Relaxed structures from a DFT study of one Ir atom on free-standing pristine monolayer 1H-MoS2, at 6% biaxial tension

They can include metastable forms and reference structures, such as a clean host or a free molecule. Learned potentials proposed many of the starting structures, and made any amorphous part.

A slab (IrMo27S54, net moment 3 μB), relaxed in r2SCAN+rVV10:
82
Lattice="15.1323 8.7367 0 -15.1323 8.7367 0 0 0 17" pbc="T T F"
S -1.683 0.991 6.496
S 1.684 0.973 6.481
S -6.72 3.882 6.472
S -3.365 3.906 6.47
S 0 3.905 6.47
S 3.355 3.882 6.472
S 6.712 3.876 6.47
S -11.75 6.785 6.471
S -8.4 6.79 6.469
S -5.044 6.805 6.469
S -1.683 6.809 6.47
S 1.679 6.804 6.469
S 5.035 6.79 6.469
S 8.385 6.785 6.47
S 11.75 6.785 6.496
S -10.093 9.702 6.472
S -6.735 9.704 6.469
S -3.366 9.714 6.472
S 0.001 9.713 6.473
S 3.37 9.703 6.469
S 6.729 9.702 6.472
S 10.083 9.71 6.481
S -5.064 12.607 6.47
S -1.682 12.616 6.481
S 1.7 12.607 6.471
S 5.056 12.612 6.47
S 0.017 15.521 6.497
Mo 13.449 7.765 7.931
Mo 3.361 1.941 7.977
Mo -3.381 1.977 7.976
Mo 0.015 1.976 7.976
Mo 8.389 4.844 7.973
Mo -8.399 4.85 7.971
Mo -5.043 4.869 7.971
Mo -1.683 4.873 7.973
Mo 1.678 4.868 7.971
Mo 5.034 4.85 7.971
Mo -13.413 7.763 7.976
Mo -10.077 7.757 7.971
Mo -6.726 7.766 7.97
Mo -3.365 7.775 7.971
Mo 0.001 7.775 7.971
Mo 3.362 7.766 7.97
Mo 6.713 7.757 7.971
Mo 10.048 7.763 7.975
Mo -8.415 10.672 7.971
Mo -5.059 10.673 7.971
Mo -1.682 10.679 7.977
Mo 1.694 10.672 7.971
Mo 5.051 10.672 7.971
Mo 8.407 10.678 7.977
Mo -3.386 13.559 7.976
Mo 0.022 13.558 7.976
Mo 3.379 13.581 7.973
S -1.683 1.034 9.531
S 1.684 0.973 9.471
S -6.72 3.886 9.472
S -3.366 3.912 9.474
S 0.001 3.912 9.474
S 3.356 3.886 9.472
S 6.71 3.875 9.472
S -11.744 6.783 9.475
S -8.399 6.79 9.473
S -5.045 6.806 9.473
S -1.683 6.812 9.472
S 1.68 6.805 9.473
S 5.034 6.79 9.473
S 8.38 6.783 9.474
S 11.715 6.765 9.529
S -10.089 9.701 9.472
S -6.735 9.702 9.473
S -3.37 9.711 9.472
S 0.005 9.711 9.472
S 3.371 9.702 9.473
S 6.725 9.7 9.472
S 10.083 9.71 9.471
S -5.069 12.604 9.474
S -1.683 12.615 9.471
S 1.704 12.603 9.474
S 5.058 12.611 9.472
S 0.051 15.501 9.529
Ir 13.449 7.767 10.531

A slab (IrMo27S54, net moment 1 μB), relaxed in r2SCAN+rVV10:
82
Lattice="15.1323 8.7367 0 -15.1323 8.7367 0 0 0 17" pbc="T T F"
S -0.001 4.154 6.727
S -3.391 3.857 6.915
S 3.389 3.856 6.915
S -8.376 6.77 6.892
S -5.033 6.791 6.88
S 5.031 6.791 6.881
S 8.373 6.77 6.893
S -1.701 6.873 6.862
S 1.699 6.873 6.862
S -10.058 9.681 6.933
S -6.71 9.689 6.878
S -3.357 9.734 6.883
S 3.354 9.734 6.883
S 6.708 9.689 6.878
S 10.055 9.681 6.934
S -0.001 9.753 6.892
S -8.416 12.605 6.89
S -5.065 12.601 6.895
S -1.67 12.65 6.942
S 1.668 12.65 6.942
S 5.063 12.601 6.895
S 8.414 12.605 6.89
S -3.414 15.496 6.957
S 3.412 15.496 6.956
S -13.362 9.681 7.055
S 13.359 9.681 7.055
S -0.001 15.585 7.118
Mo -0.001 2.184 8.21
Mo -1.7 4.938 8.347
Mo 1.697 4.938 8.347
Mo -5.044 4.858 8.394
Mo 5.042 4.858 8.394
Mo -10.014 7.716 8.428
Mo 10.012 7.716 8.428
Mo -6.7 7.752 8.386
Mo -3.366 7.797 8.379
Mo -0.001 7.812 8.373
Mo 3.364 7.797 8.379
Mo 6.697 7.752 8.386
Mo -8.364 10.662 8.396
Mo -5.048 10.663 8.387
Mo -1.687 10.689 8.408
Mo 1.684 10.689 8.408
Mo 5.045 10.663 8.387
Mo 8.362 10.661 8.396
Mo -3.414 13.548 8.426
Mo 3.412 13.548 8.426
Mo -6.755 13.568 8.395
Mo 6.752 13.568 8.394
Mo -11.668 10.669 8.488
Mo 11.666 10.669 8.488
Mo -0.001 13.584 8.484
Mo -13.257 7.663 8.613
Mo 13.255 7.663 8.613
Ir -0.001 0.654 9.825
S -0.001 4.009 9.785
S -3.363 3.927 9.897
S 3.361 3.926 9.898
S -8.336 6.76 9.908
S -5.027 6.801 9.888
S -1.688 6.845 9.871
S 1.685 6.845 9.871
S 5.025 6.801 9.889
S 8.334 6.76 9.908
S -9.952 9.68 9.927
S -6.696 9.685 9.893
S -3.368 9.712 9.896
S -0.001 9.718 9.9
S 3.366 9.712 9.896
S 6.694 9.686 9.893
S 9.95 9.68 9.927
S -8.416 12.609 9.896
S -5.094 12.572 9.905
S -1.71 12.591 9.938
S 1.707 12.591 9.938
S 5.092 12.572 9.905
S 8.414 12.609 9.896
S -3.551 15.386 9.994
S 3.549 15.386 9.993
S -0.001 15.461 10.068
S -12.903 9.439 10.273
S 12.901 9.44 10.273

A slab (IrMo27S54, net moment 3 μB), relaxed in r2SCAN+rVV10:
82
Lattice="15.1323 8.7367 0 -15.1323 8.7367 0 0 0 17" pbc="T T F"
S 1.68 0.97 6.021
S -6.727 3.883 6.002
S -3.368 3.885 6.001
S -0.007 3.903 5.99
S 3.368 3.902 5.991
S 6.728 3.885 6.001
S -8.407 6.794 6.005
S -5.046 6.795 6.002
S -1.685 6.802 6
S 1.68 6.797 6.003
S 5.045 6.802 6
S 8.407 6.796 6.002
S 11.768 6.794 6.004
S -10.071 9.703 5.992
S -6.721 9.705 6.001
S -3.364 9.707 6.002
S -0.002 9.707 6.001
S 3.362 9.707 6.001
S 6.725 9.707 6.002
S 10.081 9.706 6.001
S 13.431 9.703 5.991
S -5.045 12.62 6.002
S -1.688 12.615 6
S 1.68 12.615 6
S 5.048 12.615 6
S -0.014 15.517 5.991
S 3.375 15.517 5.991
Mo -0.036 1.963 7.48
Mo 3.396 1.962 7.482
Mo -5.047 4.855 7.503
Mo -1.684 4.862 7.5
Mo 1.68 4.855 7.504
Mo 5.045 4.862 7.499
Mo 8.408 4.855 7.503
Mo -10.089 7.765 7.505
Mo -6.725 7.766 7.505
Mo -3.365 7.767 7.504
Mo -0.002 7.768 7.503
Mo 3.363 7.768 7.503
Mo 6.726 7.767 7.503
Mo 10.086 7.766 7.504
Mo 13.45 7.765 7.504
Mo -8.401 10.676 7.501
Mo -5.044 10.678 7.504
Mo -1.683 10.677 7.503
Mo 1.68 10.676 7.502
Mo 5.044 10.677 7.503
Mo 8.405 10.678 7.504
Mo 11.762 10.676 7.5
Mo -3.365 13.588 7.504
Mo -0.007 13.584 7.498
Mo 3.368 13.584 7.499
Mo 6.725 13.588 7.504
Mo 1.681 16.462 7.481
S -1.684 0.977 9.001
S 1.68 0.972 8.951
S -6.726 3.883 9.006
S -3.365 3.884 9.002
S -0.009 3.884 9
S 3.37 3.885 9
S 6.726 3.884 9.002
S -8.409 6.795 9.006
S -5.045 6.795 9.006
S -1.684 6.798 9.005
S 1.68 6.795 9.004
S 5.044 6.799 9.005
S 8.406 6.795 9.006
S 11.769 6.795 9.005
S -10.087 9.714 9.001
S -6.724 9.707 9.006
S -3.364 9.707 9.006
S -0.001 9.708 9.005
S 3.361 9.708 9.005
S 6.725 9.707 9.006
S 10.084 9.706 9.005
S -5.045 12.62 9.006
S -1.684 12.617 9.005
S 1.68 12.618 9
S 5.045 12.617 9.005
S 0.003 15.523 9
S 3.357 15.523 9.001
Ir 1.678 0.971 11.01

A slab (IrMo27S54, net moment 3 μB), relaxed in r2SCAN+rVV10:
82
Lattice="15.1323 8.7367 0 -15.1323 8.7367 0 0 0 17" pbc="T T F"
S -1.683 1.251 6.726
S -6.714 3.886 6.881
S 3.349 3.886 6.881
S 6.692 3.865 6.893
S -3.383 3.968 6.863
S 0.018 3.968 6.863
S -11.738 6.776 6.934
S -8.391 6.784 6.878
S -5.038 6.829 6.884
S -1.682 6.848 6.892
S 1.673 6.829 6.884
S 5.026 6.784 6.878
S 8.374 6.776 6.934
S -13.425 9.688 6.915
S -10.097 9.7 6.891
S -6.746 9.696 6.896
S -3.352 9.745 6.943
S -0.013 9.745 6.943
S 3.381 9.696 6.896
S 6.732 9.7 6.891
S 10.06 9.688 6.915
S 5.075 12.602 6.894
S -5.095 12.591 6.958
S 1.731 12.591 6.958
S 11.676 6.775 7.056
S -1.683 12.68 7.119
S 0.091 15.512 7.055
Mo 13.45 8.016 8.208
Mo -3.382 2.032 8.347
Mo 0.017 2.033 8.347
Mo 3.36 1.953 8.394
Mo -8.381 4.847 8.386
Mo 5.016 4.847 8.386
Mo 8.33 4.811 8.429
Mo -5.047 4.892 8.38
Mo -1.682 4.907 8.373
Mo 1.682 4.892 8.38
Mo -10.045 7.756 8.396
Mo -6.729 7.757 8.388
Mo -3.368 7.784 8.409
Mo 0.003 7.784 8.409
Mo 3.364 7.758 8.388
Mo 6.68 7.756 8.396
Mo -5.096 10.643 8.427
Mo 1.731 10.643 8.428
Mo -8.436 10.663 8.395
Mo 5.071 10.663 8.395
Mo 8.407 10.689 8.395
Mo 3.437 13.547 8.429
Mo -13.349 7.764 8.488
Mo 9.984 7.764 8.489
Mo -1.683 10.68 8.485
Mo -3.559 13.494 8.614
Mo 0.194 13.494 8.614
S -1.683 1.103 9.786
Ir -1.682 15.226 9.824
S 1.679 1.022 9.898
S -6.709 3.896 9.889
S -3.369 3.94 9.871
S 0.004 3.939 9.871
S 3.344 3.896 9.889
S 6.652 3.854 9.909
S -11.633 6.776 9.928
S -8.377 6.78 9.894
S -5.05 6.807 9.897
S -1.682 6.813 9.9
S 1.685 6.807 9.897
S 5.012 6.78 9.894
S 8.268 6.775 9.928
S -10.097 9.704 9.897
S -6.775 9.666 9.905
S -3.391 9.686 9.939
S 0.026 9.686 9.939
S 3.41 9.666 9.906
S 6.732 9.704 9.897
S 10.088 9.758 9.898
S 5.116 12.591 9.909
S -5.233 12.48 9.995
S 1.868 12.481 9.995
S -1.683 12.556 10.068
S 11.219 6.535 10.274
S 0.548 15.273 10.272

A slab (IrMo27S54, net moment 3 μB), relaxed in r2SCAN+rVV10:
82
Lattice="15.1323 8.7367 0 -15.1323 8.7367 0 0 0 17" pbc="T T F"
S -3.371 4.245 6.93
S 8.296 6.665 6.942
S -1.784 1.38 6.969
S -6.687 3.877 7
S 3.34 3.85 6.999
S 0.015 4.038 6.997
S 5.053 6.739 6.995
S -8.41 6.768 6.996
S 1.728 6.824 6.991
S -5.082 6.899 6.99
S -1.649 6.94 6.988
S 3.479 9.639 6.987
S -13.533 9.655 7.031
S -10.148 9.664 7
S -6.79 9.689 6.988
S -3.378 9.72 6.996
S 0.074 9.705 6.998
S 6.82 9.669 7.001
S -8.46 12.546 6.992
S -5.112 12.515 6.978
S -1.639 12.503 7.017
S 1.873 12.452 6.963
S 5.139 12.555 6.992
S 0.184 15.246 7.002
S -3.471 15.373 6.987
S 3.417 15.447 6.998
S 10.244 9.667 7.052
Mo -0.026 2.135 8.5
Mo -3.351 2.485 8.5
Mo 5.025 4.799 8.5
Mo 1.708 4.912 8.5
Mo -5.063 4.996 8.5
Mo -1.674 5.061 8.5
Mo 9.862 7.556 8.5
Mo -10.087 7.717 8.5
Mo 3.418 7.734 8.5
Mo 6.732 7.7 8.5
Mo -6.767 7.788 8.5
Mo -3.371 7.833 8.5
Mo 0.057 7.811 8.5
Mo 12.184 8.697 8.5
Mo -11.823 10.643 8.5
Mo -8.466 10.629 8.5
Mo -5.105 10.634 8.5
Mo -1.652 10.622 8.5
Mo 1.82 10.592 8.5
Mo 5.141 10.62 8.5
Mo 8.477 10.671 8.5
Mo 0.246 13.321 8.501
Mo -3.462 13.413 8.5
Mo -6.786 13.5 8.5
Mo 3.47 13.485 8.5
Mo 6.771 13.562 8.5
Ir -1.554 15.423 8.501
Mo 1.749 16.373 8.501
S 10.243 9.667 9.947
S -1.784 1.38 10.031
S -6.687 3.877 10
S 3.341 3.85 10
S 0.015 4.039 10.003
S 5.054 6.739 10.005
S -8.41 6.768 10.004
S 1.728 6.824 10.009
S -5.082 6.899 10.01
S -1.649 6.939 10.012
S 3.48 9.639 10.013
S -13.533 9.655 9.97
S -10.148 9.664 10
S -6.79 9.689 10.012
S -3.378 9.72 10.004
S 0.074 9.704 10.003
S 6.82 9.669 9.998
S -8.46 12.547 10.007
S -5.113 12.515 10.022
S -1.639 12.503 9.984
S 1.873 12.452 10.038
S 5.139 12.555 10.009
S 0.184 15.246 10
S -3.472 15.373 10.013
S 3.418 15.447 10.002
S -3.371 4.245 10.07
S 8.296 6.665 10.057

A slab (IrMo27S54, net moment 3 μB), relaxed in r2SCAN+rVV10:
82
Lattice="15.1323 8.7367 0 -15.1323 8.7367 0 0 0 17" pbc="T T F"
S 11.528 6.656 6.727
S -6.716 3.879 6.889
S -3.363 3.92 6.933
S 3.335 3.854 6.94
S 6.679 3.857 6.89
S -8.388 6.784 6.894
S -5.044 6.814 6.877
S -1.683 6.832 6.892
S 1.68 6.818 6.894
S 5.018 6.772 6.882
S 8.323 6.769 6.861
S -10.128 9.699 6.94
S -6.759 9.697 6.882
S -3.373 9.717 6.88
S 0.001 9.718 6.889
S 3.379 9.699 6.877
S 6.728 9.695 6.88
S 10.09 9.74 6.915
S -5.109 12.561 6.861
S -1.652 12.606 6.914
S 1.712 12.602 6.932
S 5.074 12.6 6.892
S -0.002 3.94 6.956
S -11.721 6.766 6.955
S 1.628 0.941 7.117
S -1.712 1.058 7.053
S 0.06 15.463 7.054
Mo 13.234 7.641 8.211
Mo 9.999 7.735 8.347
Mo -3.434 13.53 8.347
Mo -8.381 4.837 8.393
Mo 5.025 4.848 8.407
Mo 8.36 4.827 8.372
Mo -5.059 4.896 8.395
Mo -1.683 4.94 8.427
Mo 1.685 4.915 8.425
Mo -10.034 7.74 8.425
Mo 6.69 7.749 8.378
Mo -6.718 7.768 8.386
Mo -3.371 7.793 8.385
Mo -0.002 7.798 8.393
Mo 3.368 7.772 8.386
Mo 1.71 10.645 8.395
Mo -8.422 10.666 8.407
Mo -5.077 10.657 8.378
Mo -1.693 10.674 8.393
Mo 5.063 10.658 8.385
Mo 8.397 10.671 8.393
Mo 3.436 13.547 8.427
Mo 3.361 1.941 8.482
Mo -3.413 2.031 8.488
Mo 0.052 13.502 8.487
Mo -0.015 2.158 8.612
Mo 1.861 16.382 8.612
S 11.653 6.729 9.786
Ir 14.559 8.406 9.825
S -6.72 3.878 9.895
S 3.367 3.917 9.937
S 6.709 3.874 9.899
S -3.415 4.011 9.927
S -8.349 6.773 9.904
S -5.048 6.829 9.892
S 5.03 6.793 9.895
S 8.354 6.771 9.87
S -1.694 6.872 9.907
S 1.691 6.857 9.904
S -10.058 9.695 9.937
S -6.735 9.698 9.895
S -3.384 9.716 9.888
S -0.002 9.716 9.895
S 3.389 9.688 9.892
S 6.722 9.685 9.888
S 10.044 9.681 9.897
S 1.766 12.511 9.926
S -5.092 12.587 9.87
S -1.727 12.595 9.897
S 5.103 12.571 9.907
S 0.026 4.115 9.993
S -11.557 6.702 9.992
S 1.736 1.003 10.066
S -1.731 1.576 10.273
S 0.499 15.187 10.273

A slab (IrMo27S54, net moment 3 μB), relaxed in r2SCAN+rVV10:
82
Lattice="15.1323 8.7367 0 -15.1323 8.7367 0 0 0 17" pbc="T T F"
S -1.726 1.509 6.613
S 11.278 6.561 6.614
S -3.394 4.143 6.903
S 8.164 6.691 6.904
S 10.091 9.703 6.889
S 3.347 3.84 7.012
S -6.706 3.915 6.967
S 0.033 3.984 6.968
S 4.973 6.744 6.996
S -8.356 6.795 7.01
S 1.675 6.8 7.01
S -5.035 6.881 6.996
S -1.664 6.879 6.992
S -13.425 9.629 7.035
S -10.082 9.675 7.02
S -6.733 9.709 7.011
S -3.333 9.741 7.013
S 0.03 9.718 7.021
S 3.387 9.663 7.011
S 6.706 9.673 6.967
S -5.117 12.539 6.971
S -8.471 12.562 6.992
S -1.602 12.637 7.036
S 5.098 12.588 7.007
S -11.672 6.742 7.072
S 1.775 12.561 7.073
S 0.211 15.411 7.205
Mo 12.367 8.389 7.655
Mo -3.379 2.226 8.324
Mo 9.831 7.636 8.327
Mo 0.006 2.006 8.382
Mo 8.412 10.674 8.42
Mo -3.417 13.552 8.384
Mo -8.356 4.842 8.497
Mo 5.009 4.814 8.51
Mo 8.322 4.812 8.476
Mo -5.035 4.942 8.479
Mo -1.688 4.946 8.474
Mo 1.682 4.86 8.504
Mo -10.005 7.744 8.535
Mo 3.353 7.731 8.516
Mo 6.651 7.712 8.48
Mo -6.7 7.79 8.516
Mo -3.346 7.814 8.51
Mo 0.009 7.787 8.518
Mo -11.764 10.639 8.522
Mo 1.741 10.617 8.536
Mo 5.079 10.64 8.497
Mo -8.421 10.658 8.519
Mo -5.05 10.673 8.505
Mo -1.645 10.692 8.524
Mo 3.481 13.522 8.556
Mo 0.177 13.513 8.654
Mo 1.838 16.389 8.655
Ir -1.07 16.153 8.923
S 11.727 6.824 9.727
S 13.407 9.727 9.727
S 10.102 9.698 9.814
S 1.652 0.993 10.003
S -6.677 3.855 9.961
S -0.023 3.88 9.952
S 3.343 3.852 10.015
S -3.361 3.989 9.98
S 8.312 6.739 9.982
S -8.33 6.773 10.022
S -5.023 6.845 10.014
S -1.673 6.836 10.012
S 1.671 6.782 10.021
S 5.01 6.752 10.015
S -10.077 9.69 10.033
S -6.72 9.721 10.022
S -3.346 9.739 10.016
S 0.02 9.705 10.033
S 3.419 9.652 10.023
S 6.772 9.679 9.962
S -8.44 12.59 10.013
S -5.055 12.64 9.954
S -1.716 12.634 10.004
S 5.152 12.557 10.026
S -11.565 6.724 10.079
S 1.844 12.479 10.08
S 0.533 15.226 10.387

A slab (IrMo27S54, net moment 3 μB), relaxed in r2SCAN+rVV10:
82
Lattice="15.1323 8.7367 0 -15.1323 8.7367 0 0 0 17" pbc="T T F"
S -3.307 4.043 6.942
S 8.09 6.62 6.93
S -1.598 1.144 6.987
S 3.344 3.889 6.996
S 0.056 3.994 6.978
S -11.529 6.712 6.963
S -8.29 6.727 6.988
S 11.364 6.678 6.969
S -4.991 6.814 6.995
S 4.935 6.775 6.99
S -1.645 6.876 6.992
S 1.665 6.86 6.989
S -10.05 9.644 6.998
S -13.33 9.728 7.017
S -6.728 9.651 6.991
S -3.347 9.741 7
S 3.384 9.722 6.996
S 6.75 9.676 7
S 0.007 9.78 7
S -8.516 12.518 6.988
S -5.172 12.527 6.997
S 1.781 12.614 6.998
S 5.147 12.569 6.992
S 8.486 12.556 7.001
S -1.679 12.715 7.031
S 0.339 15.515 7.001
S 10.201 9.592 7.053
Mo 0.103 2.115 8.5
Mo -3.294 2.241 8.5
Mo -8.309 4.797 8.5
Mo 4.982 4.826 8.5
Mo -4.985 4.879 8.5
Mo 1.689 4.928 8.5
Mo -1.634 4.95 8.5
Mo 9.624 7.483 8.5
Mo -13.095 7.687 8.5
Mo -9.945 7.688 8.5
Mo -6.671 7.732 8.5
Mo 6.593 7.709 8.5
Mo -3.326 7.808 8.5
Mo 0.012 7.84 8.5
Mo 3.322 7.79 8.5
Mo 12.011 8.396 8.5
Mo -8.418 10.604 8.5
Mo -5.082 10.625 8.5
Mo 8.448 10.619 8.5
Mo -11.707 10.68 8.5
Mo -1.679 10.74 8.5
Mo 1.723 10.701 8.5
Mo 5.091 10.652 8.5
Mo -6.902 13.479 8.5
Mo -3.544 13.514 8.5
Mo 3.507 13.55 8.5
Mo 0.144 13.596 8.5
Ir -0.682 16.932 8.5
S 10.201 9.591 9.947
S -1.598 1.144 10.013
S 3.344 3.889 10.004
S 0.056 3.994 10.023
S -11.529 6.713 10.037
S -8.29 6.727 10.013
S 11.364 6.678 10.031
S -4.991 6.814 10.005
S 4.935 6.775 10.01
S -1.645 6.876 10.008
S 1.665 6.86 10.012
S -10.05 9.644 10.002
S -13.33 9.728 9.983
S -6.728 9.651 10.009
S -3.347 9.741 10
S 3.384 9.723 10.004
S 6.75 9.676 10
S 0.007 9.78 10
S -8.516 12.518 10.012
S -5.172 12.527 10.003
S 1.781 12.614 10.002
S 5.147 12.568 10.009
S 8.486 12.556 9.999
S -1.679 12.715 9.97
S 0.339 15.515 9.999
S -3.307 4.043 10.058
S 8.09 6.62 10.07
